Relaxed structures: Fm-3m RbI(110) on R-3m RbHoSe2(10-14)

3 cells of RbI(110) on 3 of RbHoSe2(10-14), with [1-1-2] along [20-2-1]; the film is strained by +3.3% and −1.1% in the plane and −0.4% along its normal. The learned potential PET-MAD placed the film on the substrate, for up to three pairs of terminations. DFT then relaxed up to 6 Å on each side of the interface, with the rest of the substrate held and the rest of the film rigid, and the same atoms of each slab alone.

The interface (18 Ho, 21 I, 39 Rb and 36 Se atoms), relaxed in r2SCAN+rVV10:
114
Lattice="0 9.2543 0 -12.5285 0 0 0 0 48" pbc="T T F"
Se -12.527 2.468 6.699
Se -8.351 2.468 6.699
Se -4.175 2.468 6.699
Rb -10.435 8.978 6.688
Rb -6.259 8.978 6.688
Rb -2.083 8.978 6.688
Se -8.353 6.285 7.148
Se -4.177 6.285 7.148
Se 0 6.285 7.148
Ho -10.442 4.283 7.186
Ho -6.266 4.283 7.186
Ho -2.09 4.283 7.186
Se -10.441 4.351 9.946
Se -6.265 4.351 9.946
Se -2.089 4.351 9.946
Rb -8.352 1.654 10.015
Rb -4.176 1.654 10.015
Rb 0.001 1.654 10.015
Ho -8.354 6.362 10.032
Ho -4.178 6.362 10.032
Ho -0.002 6.362 10.032
Se -10.442 8.289 10.241
Se -6.266 8.289 10.241
Se -2.089 8.289 10.241
Se -8.352 6.275 12.942
Se -4.176 6.275 12.942
Se 0 6.275 12.942
Rb -10.441 3.6 13.163
Rb -6.264 3.6 13.163
Rb -2.088 3.6 13.163
Ho -10.441 8.228 13.163
Ho -6.264 8.228 13.163
Ho -2.088 8.228 13.163
Se -8.352 0.926 13.383
Se -4.176 0.926 13.383
Se 0 0.926 13.383
Se -10.441 8.159 16.029
Se -6.264 8.159 16.029
Se -2.088 8.159 16.029
Ho -8.352 0.858 16.25
Ho -4.176 0.858 16.25
Ho 0 0.858 16.25
Rb -8.352 5.485 16.25
Rb -4.176 5.485 16.25
Rb 0 5.485 16.25
Se -10.441 2.811 16.47
Se -6.264 2.811 16.47
Se -2.088 2.811 16.47
Se -8.358 0.794 19.141
Se -4.181 0.801 19.147
Se -12.518 0.799 19.152
Ho -2.083 2.697 19.338
Rb -10.425 7.4 19.323
Ho -10.418 2.727 19.359
Ho -6.292 2.738 19.352
Se -12.525 4.704 19.416
Se -4.171 4.707 19.428
Rb -6.278 7.405 19.377
Rb -2.088 7.427 19.399
Se -8.364 4.702 19.554
Ho -4.201 4.717 22.133
Ho -12.498 4.794 22.117
Se -6.262 2.777 22.194
Se -2.053 2.817 22.219
Se -10.485 2.761 22.302
Ho -8.357 4.764 22.407
Rb -8.338 0.095 22.51
Se -10.448 6.613 22.567
Rb -0.1 0.016 22.72
Rb -4.093 0.153 22.682
Se -6.21 6.615 22.686
Se -2.123 6.496 22.751
I -8.324 4.568 25.667
Rb -10.505 1.754 25.907
Rb -2.074 4.829 25.872
I -4.217 1.581 25.965
Rb -6.226 7.61 25.965
I -12.465 7.996 26.106
I -8.359 0.086 28.363
Rb -6.281 3.138 28.397
I -0.006 3.24 28.426
Rb -10.398 6.255 28.372
Rb -2.119 0.122 28.475
I -4.177 6.203 28.481
Rb -10.454 1.618 31.008
I -4.189 1.618 31.008
I -8.366 4.703 31.008
Rb -2.101 4.703 31.008
Rb -6.277 7.787 31.008
I -0.013 7.787 31.008
I -8.366 0.075 33.585
Rb -2.101 0.075 33.585
Rb -6.277 3.16 33.585
I -0.013 3.16 33.585
Rb -10.454 6.245 33.585
I -4.189 6.245 33.585
Rb -10.454 1.618 36.162
I -4.189 1.618 36.162
I -8.366 4.703 36.162
Rb -2.101 4.703 36.162
Rb -6.277 7.787 36.162
I -0.013 7.787 36.162
I -8.362 0.088 38.782
Rb -2.091 0.084 38.778
Rb -6.267 3.169 38.778
I -0.01 3.173 38.782
Rb -10.444 6.253 38.778
I -4.186 6.258 38.782
Rb -10.454 1.625 41.2
Rb -2.102 4.71 41.2
Rb -6.278 7.794 41.2
I -4.186 1.625 41.279
I -8.362 4.71 41.279
I -0.01 7.795 41.279

The strained slab of Fm-3m RbI(110) alone (21 I and 21 Rb atoms), relaxed in r2SCAN+rVV10:
42
Lattice="0 9.2543 0 -12.5285 0 0 0 0 28.8" pbc="T T F"
I -4.187 1.606 6.705
I -8.364 4.695 6.702
I -0.014 7.783 6.704
Rb -10.46 1.61 6.785
Rb -2.102 4.695 6.786
Rb -6.274 7.786 6.789
I -8.374 0.067 9.219
Rb -2.095 0.059 9.209
Rb -6.273 3.147 9.201
I -0.019 3.153 9.22
Rb -10.448 6.231 9.201
I -4.191 6.239 9.217
Rb -10.457 1.602 11.827
I -4.192 1.602 11.827
I -8.368 4.687 11.827
Rb -2.104 4.687 11.827
Rb -6.28 7.772 11.827
I -0.016 7.772 11.827
I -8.368 0.06 14.404
Rb -2.104 0.06 14.404
Rb -6.28 3.145 14.404
I -0.016 3.145 14.404
Rb -10.457 6.229 14.404
I -4.192 6.229 14.404
Rb -10.457 1.602 16.981
I -4.192 1.602 16.981
I -8.368 4.687 16.981
Rb -2.104 4.687 16.981
Rb -6.28 7.772 16.981
I -0.016 7.772 16.981
I -8.365 0.072 19.601
Rb -2.094 0.069 19.597
Rb -6.27 3.153 19.597
I -0.013 3.157 19.601
Rb -10.446 6.238 19.597
I -4.189 6.242 19.601
Rb -10.457 1.609 22.019
Rb -2.105 4.694 22.019
Rb -6.281 7.779 22.019
I -4.189 1.609 22.098
I -8.365 4.694 22.098
I -0.013 7.779 22.098
